Relaxed structures from a DFT study of one Ga atom on free-standing graphene with a divacancy whose 4 rim atoms are replaced by N and O in turn

They can include metastable forms and reference structures, such as a clean host or a free molecule. Learned potentials proposed many of the starting structures, and made any amorphous part.

A slab (C66GaN2O2), relaxed in r2SCAN+rVV10:
71
Lattice="14.7285 0 0 -7.3642 12.7552 0 0 0 14" pbc="T T F"
C 3.071 3.914 6.24
C 1.854 4.629 6.238
C 4.305 4.609 6.243
C 1.838 6.04 6.24
C 4.295 6.019 6.241
C 3.066 6.736 6.241
C 4.258 0.373 6.339
C 6.742 0.354 6.336
C 1.84 1.785 6.319
C 4.289 1.788 6.304
C 6.76 1.768 6.322
O -0.565 1.851 6.325
C 0.637 2.539 6.294
C 3.066 2.506 6.275
C 5.528 2.481 6.296
C 8.005 2.468 6.329
C 12.938 2.504 6.346
C -1.818 3.904 6.309
C 0.628 3.927 6.26
C 5.529 3.896 6.27
C 7.994 3.882 6.311
C 10.462 3.872 6.336
C -0.604 4.637 6.272
C 6.76 4.595 6.283
C 9.223 4.587 6.318
C 11.672 4.602 6.319
C -3.067 6.024 6.309
C -0.617 6.039 6.272
C 6.75 6.005 6.275
C 9.214 6.005 6.308
C 5.523 6.715 6.259
C 7.978 6.716 6.294
C 10.429 6.731 6.316
C -1.853 6.75 6.297
C 0.611 6.75 6.26
C 3.056 8.146 6.262
C 5.508 8.126 6.273
C 7.965 8.118 6.305
C -4.31 8.154 6.331
C -1.862 8.168 6.316
C 0.601 8.16 6.283
C 4.29 8.841 6.274
C 6.733 8.828 6.3
C -3.101 8.884 6.341
C -0.633 8.873 6.312
C 1.832 8.86 6.285
C 9.179 8.851 6.334
C 4.296 10.249 6.311
C 6.724 10.216 6.334
C -0.644 10.287 6.334
C 1.833 10.274 6.316
C 0.601 10.988 6.333
C 3.072 10.967 6.331
C -1.872 12.412 6.344
C 0.62 12.401 6.342
C 9.233 0.343 6.351
C 11.746 0.278 6.401
N 1.816 0.427 6.421
C 11.757 1.731 6.388
C 9.246 1.758 6.354
C 10.494 2.449 6.364
C -5.576 10.251 6.368
C -3.133 10.306 6.367
O 7.926 10.903 6.36
C -4.395 11.025 6.393
C -1.885 10.997 6.354
C 5.521 10.97 6.356
N 5.545 12.329 6.444
C 3.103 12.382 6.357
C -4.385 12.477 6.388
Ga 0.003 0.013 7.762
